Relaxed surfaces of TcGeO4 (Pmn21)

Miller indices refer to the conventional cell with roughly a = 2.9 Å, b = 9.1 Å, c = 4.5 Å. A slab's termination, or an adsorbate's site, needn't be the most stable one. Unless it was free, the lattice is the bulk crystal's, which may come from another functional.

A (010) slab (8 Ge, 32 O and 8 Tc atoms), relaxed in r2SCAN with the first 24 atoms held:
48
Lattice="4.5557 0 0 0 5.843 0 0 0 32.391" pbc="T T F"
O 3.24 0.038 11.868
O 3.24 2.959 11.868
Tc 2.284 1.48 12.819
Tc 2.284 4.401 12.819
O 1.321 0.025 13.769
O 1.321 2.947 13.769
O 3.704 1.489 14.265
O 3.704 4.411 14.265
Ge 4.542 0.029 15.125
Ge 4.542 2.95 15.125
O 0.854 1.489 15.98
O 0.854 4.411 15.98
O 3.132 0.029 16.411
O 3.132 2.951 16.411
Ge 2.264 1.49 17.266
Ge 2.264 4.411 17.266
O 1.427 0.03 18.126
O 1.427 2.951 18.126
O 3.599 1.493 18.622
O 3.599 4.415 18.622
Tc 0.006 0.039 19.572
Tc 0.006 2.961 19.572
O 0.962 1.481 20.523
O 0.962 4.403 20.523
O 2.891 0.009 7.098
O 2.895 2.921 7.099
Ge 2.355 4.387 8.042
Ge 2.375 1.466 8.069
O 1.279 0.007 8.837
O 1.279 2.941 8.834
O 3.529 4.396 9.434
O 3.563 1.473 9.462
Tc 0.012 2.968 10.364
Tc 0.011 5.833 10.365
O 0.961 1.465 11.285
O 0.99 4.38 11.32
O 3.267 0.061 21.071
O 3.239 2.975 21.106
Tc 2.29 1.473 22.027
Tc 2.289 4.45 22.025
O 1.285 2.968 22.929
O 1.251 0.044 22.956
O 3.557 1.499 23.557
O 3.557 4.433 23.554
Ge 0.077 0.053 24.349
Ge 0.097 2.975 24.322
O 0.617 1.519 25.292
O 0.613 4.432 25.293

A (011) slab (12 Ge, 48 O and 12 Tc atoms, net moment 0.1 μB), relaxed in r2SCAN with the first 32 atoms held:
72
Lattice="5.843 0 0 0.0193 10.2581 0 0 0 27.2494" pbc="T T F"
O 0.006 1.357 11.302
O 2.928 1.357 11.302
O 1.474 6.717 11.416
O 4.395 6.717 11.416
Tc 1.46 0.078 11.743
Tc 4.382 0.078 11.743
O 1.47 3.545 11.866
O 4.392 3.545 11.866
O 0.038 9.059 12.177
O 2.959 9.059 12.177
Tc 0.02 7.14 12.701
Tc 2.941 7.14 12.701
O 0.01 5.214 13.332
O 2.932 5.214 13.332
O 1.47 0.742 13.658
O 4.391 0.742 13.658
Ge 1.471 4.071 13.7
Ge 4.392 4.071 13.7
O 1.462 7.568 13.98
O 4.383 7.568 13.98
O 0.01 2.919 14.098
O 2.932 2.919 14.098
Ge 0.01 1.142 14.79
Ge 2.931 1.142 14.79
O 0.025 9.591 15.384
O 2.947 9.591 15.384
O 1.474 4.694 15.498
O 4.395 4.694 15.498
Tc 1.48 8.313 15.824
Tc 4.401 8.313 15.824
O 1.47 1.522 15.948
O 4.392 1.522 15.948
O 0.015 3.167 6.809
O 2.933 3.231 7.182
O 1.489 8.803 7.438
O 4.4 8.775 7.363
Tc 1.402 2.192 7.689
Tc 4.451 2.196 7.691
O 0.026 0.805 7.981
O 2.953 0.892 7.996
Tc 2.975 9.238 8.512
Tc 5.848 9.187 8.545
O 2.94 7.106 9.073
O 5.85 7.097 9.072
O 1.462 2.751 9.581
O 4.402 2.755 9.582
Ge 1.476 6.136 9.729
Ge 4.391 6.125 9.732
O 0.013 4.9 9.928
O 2.931 4.9 9.936
O 1.45 9.598 9.919
O 4.354 9.617 9.924
Ge 0.011 3.118 10.735
Ge 2.931 3.114 10.718
O 0.03 7.064 16.248
O 2.967 7.065 16.25
Tc 2.973 5.191 16.84
Tc 5.81 5.191 16.842
O 2.943 3.21 17.589
O 5.843 3.21 17.589
Ge 1.472 2.077 17.668
Ge 4.394 2.055 17.676
O 1.491 8.959 17.738
O 4.412 8.967 17.736
O 1.47 5.487 17.962
O 4.391 5.516 18.097
O 0.017 1.003 18.348
O 2.932 1.003 18.348
Ge 0.036 9.471 18.946
Ge 2.957 9.471 18.946
O 1.498 9.513 20.043
O 4.419 9.515 20.042

A (001) slab (12 Ge, 48 O and 12 Tc atoms), relaxed in r2SCAN with the first 30 atoms held:
72
Lattice="5.843 0 0 0.0193 9.191 0 0 0 28.2128" pbc="T T F"
O 1.462 8.923 11.417
O 4.383 8.923 11.417
O 0.006 2.169 11.776
O 2.928 2.169 11.776
O 2.932 6.526 11.881
O 5.853 6.526 11.881
Tc 1.46 1.219 12.739
Tc 4.382 1.219 12.739
Ge 1.471 5.666 12.719
Ge 4.392 5.666 12.719
O 0.01 4.811 13.587
O 2.932 4.811 13.587
O 0.018 0.268 13.694
O 2.94 0.268 13.694
O 1.474 7.022 14.054
O 4.395 7.022 14.054
O 1.47 2.665 14.159
O 4.391 2.665 14.159
Ge 0.01 3.525 14.997
Ge 2.931 3.525 14.997
Tc 0.02 7.972 15.016
Tc 2.941 7.972 15.016
O 1.47 4.38 15.865
O 4.392 4.38 15.865
O 1.462 8.923 15.972
O 4.383 8.923 15.972
O 0.006 2.169 16.331
O 2.928 2.169 16.331
O 2.932 6.526 16.437
O 5.853 6.526 16.437
O 5.845 1.817 7.031
O 2.928 1.966 7.215
Tc 1.423 1.299 8.194
Tc 4.414 1.295 8.2
Ge 1.475 5.62 8.17
Ge 4.394 5.613 8.164
O 0.031 0.133 9.011
O 2.947 0.186 9.014
O 0.013 4.731 9.04
O 2.933 4.731 9.045
O 1.484 7.002 9.488
O 4.402 7 9.477
O 1.464 2.614 9.633
O 4.398 2.615 9.633
Tc 0.022 7.973 10.443
Tc 2.951 7.989 10.433
Ge 0.011 3.521 10.48
Ge 2.932 3.515 10.472
O 1.471 4.362 11.318
O 4.392 4.362 11.317
Ge 4.398 5.669 17.226
Tc 1.476 1.195 17.325
Tc 4.377 1.209 17.312
Ge 1.474 5.724 17.285
O 0.011 4.842 18.139
O 2.943 4.843 18.139
O 5.822 0.227 18.221
O 2.938 0.213 18.28
O 1.472 7.091 18.614
O 4.401 7.063 18.565
O 1.464 2.562 18.772
O 4.384 2.574 18.76
Ge 0.019 3.646 19.542
Ge 2.942 3.632 19.536
Tc 2.97 7.828 19.634
Tc 5.689 8.01 19.803
O 1.356 8.843 20.351
O 1.487 4.187 20.485
O 4.4 4.174 20.495
O 4.421 9.06 20.537
O 5.76 6.677 20.802
O 2.945 6.786 20.908

A (021) slab (16 Ge, 64 O and 16 Tc atoms), relaxed in r2SCAN with the first 40 atoms held:
96
Lattice="5.843 0 0 0.0193 12.9418 0 0 0 26.847" pbc="T T F"
O 0.01 0.423 11.799
O 2.932 0.423 11.799
Tc 0.02 2.45 11.808
Tc 2.941 2.45 11.808
O 0.029 10.946 11.803
O 2.951 10.946 11.803
Ge 1.49 12.164 11.788
Ge 4.411 12.164 11.788
O 0.038 4.437 11.916
O 2.959 4.437 11.916
Tc 1.48 5.785 11.907
Tc 4.401 5.785 11.907
O 0.025 7.138 11.891
O 2.947 7.138 11.891
Ge 0.029 9.041 11.899
Ge 2.95 9.041 11.899
O 1.489 9.036 13.117
O 4.411 9.036 13.117
O 1.462 2.453 13.156
O 4.383 2.453 13.156
O 1.493 12.188 13.691
O 4.415 12.188 13.691
O 1.489 5.812 13.933
O 4.411 5.812 13.933
O 0.029 7.739 15.038
O 2.951 7.739 15.038
Ge 1.49 8.957 15.023
Ge 4.411 8.957 15.023
O 0.03 10.158 15.034
O 2.951 10.158 15.034
Tc 0.039 12.185 15.043
Tc 2.961 12.185 15.043
Tc 1.48 2.578 15.142
Tc 4.401 2.578 15.142
O 0.025 3.93 15.127
O 2.947 3.93 15.127
Ge 0.029 5.833 15.134
Ge 2.95 5.833 15.134
O 0.038 1.229 15.151
O 2.959 1.229 15.151
O 4.397 5.706 7.195
O 1.481 5.678 7.352
O 1.508 12.197 7.466
O 4.409 12.199 7.47
O 5.844 3.578 8.342
O 2.931 1.266 8.44
O 2.949 3.61 8.365
O 0.019 1.259 8.453
Tc 5.819 5.641 8.482
Tc 2.997 5.705 8.498
O 0.03 7.62 8.518
Ge 2.956 12.187 8.543
Ge 0.039 12.252 8.524
O 2.97 7.732 8.6
O 2.953 10.207 8.625
O 0.039 10.33 8.566
Ge 1.482 2.437 8.662
Ge 4.388 2.415 8.661
Tc 1.418 8.975 8.753
Tc 4.484 8.984 8.758
O 1.447 5.664 9.92
O 4.363 5.679 9.95
O 1.495 12.238 9.901
O 4.409 12.239 9.901
O 1.475 2.498 10.447
O 4.398 2.492 10.448
O 1.48 9.002 10.684
O 4.418 9.006 10.688
O 1.49 5.849 16.354
O 4.413 5.844 16.354
O 1.466 12.172 16.408
O 4.401 12.171 16.401
O 1.487 8.947 16.948
O 4.413 8.951 16.905
O 1.496 2.614 17.132
O 4.41 2.615 17.131
Ge 4.407 5.748 18.158
Ge 1.503 5.774 18.157
Tc 1.427 12.291 18.3
Tc 4.512 12.309 18.287
O 2.957 0.596 18.432
O 0.041 4.594 18.389
O 2.952 4.599 18.398
O 2.967 6.935 18.433
Tc 3.01 9.031 18.357
Tc 5.811 8.961 18.371
O 2.993 11.06 18.441
O 0.045 0.73 18.492
Ge 2.962 2.577 18.49
Ge 0.046 2.653 18.51
O 0.018 6.901 18.453
O 0.05 10.919 18.464
O 1.495 8.95 19.492
O 1.515 2.648 19.567
O 4.415 2.649 19.562
O 4.408 8.93 19.681
